Relaxed surfaces of InCuPdNi (Pmmm)

Miller indices refer to the conventional cell with roughly a = 3.8 Å, b = 4.0 Å, c = 3.8 Å. A slab's termination, or an adsorbate's site, needn't be the most stable one. Unless it was free, the lattice is the bulk crystal's, which may come from another functional.

A (111) slab (4 Cu, 4 In, 4 Ni and 4 Pd atoms), relaxed in RPBE:
16
Lattice="5.4439 0 0 -2.5944 4.9005 0 0 0 21.1262" pbc="T T F"
In 2.916 1.53 6.947
Cu -1.098 4.012 7.244
Pd 1.576 3.957 7.258
Ni 0.221 1.559 7.361
Ni 2.715 0.041 9.385
Pd 4.139 2.435 9.408
Cu 1.459 2.424 9.453
In 2.848 4.875 9.497
In 0.002 3.417 11.629
Pd 1.305 0.957 11.719
Cu 3.985 0.968 11.674
Ni 2.729 3.351 11.741
Ni -0.221 1.833 13.765
Cu -1.496 4.28 13.882
Pd 1.274 4.335 13.868
In 2.528 1.862 14.179

A (111) slab with CO added as an adsorbate (1 C, 4 Cu, 4 In, 4 Ni, 1 O and 4 Pd atoms), relaxed in RPBE with the first 8 atoms held:
18
Lattice="5.4439 0 0 -2.5944 4.9005 0 0 0 21.1262" pbc="T T F"
In 2.916 1.53 5.697
Cu -1.098 4.012 5.994
Pd 1.576 3.957 6.008
Ni 0.221 1.559 6.111
Ni 2.715 0.041 8.135
Cu 1.459 2.424 8.203
Pd 4.139 2.435 8.158
In 2.848 4.875 8.247
Cu 4.025 0.963 10.444
In 0.014 3.393 10.389
Pd 1.307 0.95 10.468
Ni 2.745 3.349 10.47
Cu -1.461 4.264 12.606
Pd 1.329 4.276 12.612
Ni -0.097 1.756 12.758
In 2.624 1.814 12.803
C -0.099 2.093 14.491
O -0.105 2.267 15.64
